Relaxed structures from a DFT study of cyclo[CH2CHCHCHCHCH] adsorbed on Si-terminated TiSi(210) (axes b < c < a)

They can include metastable forms and reference structures, such as a clean host or a free molecule. Learned potentials proposed many of the starting structures, and made any amorphous part.

A slab (C6H7Si32Ti32), relaxed in rev-vdW-DF2 with the first 36 atoms held:
77
Lattice="10.9641 0 0 -4.5495 8.8918 0 0 0 25" pbc="T T F"
Si -0.157 1.901 6
Si 4.657 3.206 6
Si -2.432 6.347 6
Si 2.382 7.652 6
Ti 2.087 3.151 6.142
Ti 6.984 4.295 6.142
Ti -0.188 7.597 6.142
Ti 4.709 8.741 6.142
Ti 1.447 0.019 6.636
Ti 6.344 1.162 6.636
Ti -0.828 4.465 6.636
Ti 4.069 5.608 6.636
Si 3.774 1.107 6.778
Si 8.588 2.413 6.778
Si 1.499 5.553 6.778
Si 6.313 6.859 6.778
Si 8.401 0.67 8.426
Si 2.251 1.975 8.426
Si 6.126 5.116 8.426
Si -0.024 6.421 8.426
Ti -0.319 1.92 8.568
Ti 4.578 3.064 8.568
Ti -2.594 6.366 8.568
Ti 2.303 7.51 8.568
Ti 7.73 3.234 9.062
Ti 1.663 4.377 9.062
Ti 5.455 7.68 9.062
Ti -0.612 8.823 9.062
Si 6.182 1.181 9.204
Si -0.907 4.322 9.204
Si 3.907 5.627 9.204
Si -3.182 8.768 9.204
Si -0.155 0.744 10.852
Si 3.72 3.885 10.852
Si -2.43 5.19 10.852
Si 1.445 8.331 10.852
Ti 8.23 0.699 11.039
Ti 2.17 1.826 11.033
Ti 5.95 5.158 11.03
Ti -0.101 6.264 11.028
Ti 5.321 1.993 11.498
Ti -0.751 3.135 11.497
Ti 3.036 6.446 11.504
Ti -3.032 7.577 11.528
Si 7.624 3.143 11.624
Si 1.511 4.349 11.619
Si -0.762 8.794 11.597
Si 5.343 7.578 11.662
Ti -0.246 0.669 13.338
Ti 3.567 3.925 13.344
Ti 1.312 8.382 13.345
Si 6.133 3.915 13.412
Si -0.958 7.194 13.425
Si 1.305 2.734 13.517
Ti -2.526 5.076 13.469
Si 3.889 8.367 13.524
Ti 2.969 0.878 13.713
Ti 7.853 1.907 13.764
Ti 0.637 5.273 13.756
Ti 5.575 6.353 13.882
Si 5.25 1.865 14.202
Si -0.929 3.148 14.161
Si 2.92 6.286 14.177
Si -3.205 7.755 14.232
H 5.588 4.469 16.068
C 7.729 4.929 16.074
C 6.321 5.279 16.097
C -2.271 5.916 16.113
C -2.703 7.34 16.108
H 8.005 3.88 16.193
H -1.226 5.658 16.292
C 5.912 6.576 16.364
H -1.904 8.013 16.454
H 4.857 6.76 16.588
H -4.362 8.599 16.734
C 6.944 7.559 16.859
H 7.093 7.393 17.949

A slab (C6H7Si32Ti32), relaxed in rev-vdW-DF2 with the first 36 atoms held:
77
Lattice="10.9641 0 0 -4.5495 8.8918 0 0 0 25" pbc="T T F"
Si -0.157 1.901 6
Si 4.657 3.206 6
Si -2.432 6.347 6
Si 2.382 7.652 6
Ti 2.087 3.151 6.142
Ti 6.984 4.295 6.142
Ti -0.188 7.597 6.142
Ti 4.709 8.741 6.142
Ti 1.447 0.019 6.636
Ti 6.344 1.162 6.636
Ti -0.828 4.465 6.636
Ti 4.069 5.608 6.636
Si 3.774 1.107 6.778
Si 8.588 2.413 6.778
Si 1.499 5.553 6.778
Si 6.313 6.859 6.778
Si 8.401 0.67 8.426
Si 2.251 1.975 8.426
Si 6.126 5.116 8.426
Si -0.024 6.421 8.426
Ti -0.319 1.92 8.568
Ti 4.578 3.064 8.568
Ti -2.594 6.366 8.568
Ti 2.303 7.51 8.568
Ti 7.73 3.234 9.062
Ti 1.663 4.377 9.062
Ti 5.455 7.68 9.062
Ti -0.612 8.823 9.062
Si 6.182 1.181 9.204
Si -0.907 4.322 9.204
Si 3.907 5.627 9.204
Si -3.182 8.768 9.204
Si -0.155 0.744 10.852
Si 3.72 3.885 10.852
Si -2.43 5.19 10.852
Si 1.445 8.331 10.852
Ti 8.226 0.696 11.036
Ti 2.172 1.822 11.03
Ti 5.956 5.142 11.032
Ti -0.106 6.264 11.028
Ti 5.321 1.997 11.518
Ti -0.74 3.147 11.519
Ti 3.041 6.444 11.503
Ti -3.027 7.587 11.478
Si 7.624 3.143 11.631
Si 5.34 7.576 11.607
Si -0.758 8.789 11.604
Si 1.514 4.362 11.654
Ti -0.207 0.582 13.312
Ti 1.312 8.358 13.348
Si 1.332 2.682 13.445
Ti 3.593 3.896 13.356
Si -0.967 7.177 13.438
Si 6.171 3.899 13.52
Ti -2.467 5.038 13.498
Si 3.906 8.34 13.516
Ti 2.928 0.796 13.747
Ti 7.791 1.845 13.728
Ti 5.58 6.338 13.74
Ti 0.64 5.246 13.89
Si -3.232 7.636 14.11
Si 5.208 1.822 14.208
Si -0.938 2.999 14.184
Si 2.963 6.264 14.174
H -1.886 6.78 16.047
C -0.524 3.131 16.125
C -1.525 5.752 16.052
C 8.53 4.707 16.166
C -0.102 5.557 16.228
C 0.409 4.271 16.265
H 7.471 4.946 16.289
H 0.533 6.423 16.425
H -0.089 2.179 16.454
H 8.375 2.56 16.515
H 1.465 4.093 16.476
C 9.057 3.407 16.717
H 9.128 3.493 17.824

A slab (C6H7Si32Ti32), relaxed in rev-vdW-DF2 with the first 36 atoms held:
77
Lattice="10.9641 0 0 -4.5495 8.8918 0 0 0 25" pbc="T T F"
Si -0.157 1.901 6
Si 4.657 3.206 6
Si -2.432 6.347 6
Si 2.382 7.652 6
Ti 2.087 3.151 6.142
Ti 6.984 4.295 6.142
Ti -0.188 7.597 6.142
Ti 4.709 8.741 6.142
Ti 1.447 0.019 6.636
Ti 6.344 1.162 6.636
Ti -0.828 4.465 6.636
Ti 4.069 5.608 6.636
Si 3.774 1.107 6.778
Si 8.588 2.413 6.778
Si 1.499 5.553 6.778
Si 6.313 6.859 6.778
Si 8.401 0.67 8.426
Si 2.251 1.975 8.426
Si 6.126 5.116 8.426
Si -0.024 6.421 8.426
Ti -0.319 1.92 8.568
Ti 4.578 3.064 8.568
Ti -2.594 6.366 8.568
Ti 2.303 7.51 8.568
Ti 7.73 3.234 9.062
Ti 1.663 4.377 9.062
Ti 5.455 7.68 9.062
Ti -0.612 8.823 9.062
Si 6.182 1.181 9.204
Si -0.907 4.322 9.204
Si 3.907 5.627 9.204
Si -3.182 8.768 9.204
Si -0.155 0.744 10.852
Si 3.72 3.885 10.852
Si -2.43 5.19 10.852
Si 1.445 8.331 10.852
Ti 8.232 0.707 11.016
Ti 2.171 1.821 11.031
Ti 5.959 5.139 11.033
Ti -0.106 6.276 11.039
Ti 5.323 2 11.5
Ti -0.761 3.131 11.536
Ti 3.048 6.441 11.499
Ti -3.02 7.584 11.501
Si 1.514 4.348 11.603
Si 5.351 7.59 11.611
Si -0.761 8.795 11.623
Si 7.63 3.122 11.688
Ti 3.602 3.941 13.34
Ti -0.281 0.667 13.402
Ti -2.546 5.123 13.354
Si 3.849 8.35 13.377
Ti 1.289 8.364 13.357
Si 1.361 2.73 13.467
Si 6.151 3.93 13.48
Si -0.989 7.18 13.542
Ti 0.724 5.355 13.712
Ti 5.58 6.351 13.745
Ti 2.947 0.827 13.773
Ti 7.957 1.936 14.001
Si 5.219 1.856 14.15
Si -0.826 3.348 14.181
Si 3 6.313 14.213
Si -3.235 7.654 14.179
C 9.478 0.914 15.813
H 5.265 8.761 15.819
C 8.538 3.474 15.918
H 8.161 4.505 15.984
C 8.084 1.093 16.14
C -0.916 3.295 16.088
H 0.499 1.676 16.327
C 7.638 2.427 16.263
H 7.428 0.254 16.371
C -0.561 1.896 16.533
H 6.614 2.659 16.56
H -0.451 4.102 16.675
H -0.714 1.779 17.626

A slab (C6H7Si32Ti32), relaxed in rev-vdW-DF2 with the first 36 atoms held:
77
Lattice="10.9641 0 0 -4.5495 8.8918 0 0 0 25" pbc="T T F"
Si -0.157 1.901 6
Si 4.657 3.206 6
Si -2.432 6.347 6
Si 2.382 7.652 6
Ti 2.087 3.151 6.142
Ti 6.984 4.295 6.142
Ti -0.188 7.597 6.142
Ti 4.709 8.741 6.142
Ti 1.447 0.019 6.636
Ti 6.344 1.162 6.636
Ti -0.828 4.465 6.636
Ti 4.069 5.608 6.636
Si 3.774 1.107 6.778
Si 8.588 2.413 6.778
Si 1.499 5.553 6.778
Si 6.313 6.859 6.778
Si 8.401 0.67 8.426
Si 2.251 1.975 8.426
Si 6.126 5.116 8.426
Si -0.024 6.421 8.426
Ti -0.319 1.92 8.568
Ti 4.578 3.064 8.568
Ti -2.594 6.366 8.568
Ti 2.303 7.51 8.568
Ti 7.73 3.234 9.062
Ti 1.663 4.377 9.062
Ti 5.455 7.68 9.062
Ti -0.612 8.823 9.062
Si 6.182 1.181 9.204
Si -0.907 4.322 9.204
Si 3.907 5.627 9.204
Si -3.182 8.768 9.204
Si -0.155 0.744 10.852
Si 3.72 3.885 10.852
Si -2.43 5.19 10.852
Si 1.445 8.331 10.852
Ti 8.234 0.692 11.033
Ti 2.169 1.83 11.039
Ti 5.957 5.154 11.015
Ti -0.105 6.267 11.032
Ti 5.321 1.994 11.498
Ti -0.746 3.137 11.501
Ti 3.049 6.447 11.5
Ti -3.037 7.576 11.539
Si 7.626 3.143 11.61
Si 1.513 4.35 11.623
Si -0.762 8.793 11.604
Si 5.355 7.568 11.69
Ti 1.326 8.386 13.34
Ti -0.269 0.681 13.351
Ti 3.563 3.92 13.357
Si 6.121 3.901 13.368
Ti -2.559 5.112 13.402
Si 1.286 2.737 13.541
Si -0.92 7.178 13.471
Si 3.878 8.376 13.484
Ti 2.997 0.911 13.71
Ti 7.854 1.905 13.744
Ti 0.67 5.275 13.772
Ti 5.68 6.377 14.004
Si 2.942 6.303 14.15
Si 5.275 1.866 14.212
Si -0.961 3.208 14.178
Si -3.106 7.802 14.196
H 7.533 4.286 15.798
C 7.196 5.33 15.796
H 10.427 0.027 16.031
C 6.255 7.889 15.956
C 5.8 5.504 16.128
C -3.199 7.707 16.104
H -1.783 6.087 16.313
C 5.356 6.837 16.277
H 5.145 4.662 16.352
C -2.842 6.303 16.527
H 4.332 7.064 16.575
H -2.728 8.505 16.7
H -2.991 6.17 17.619
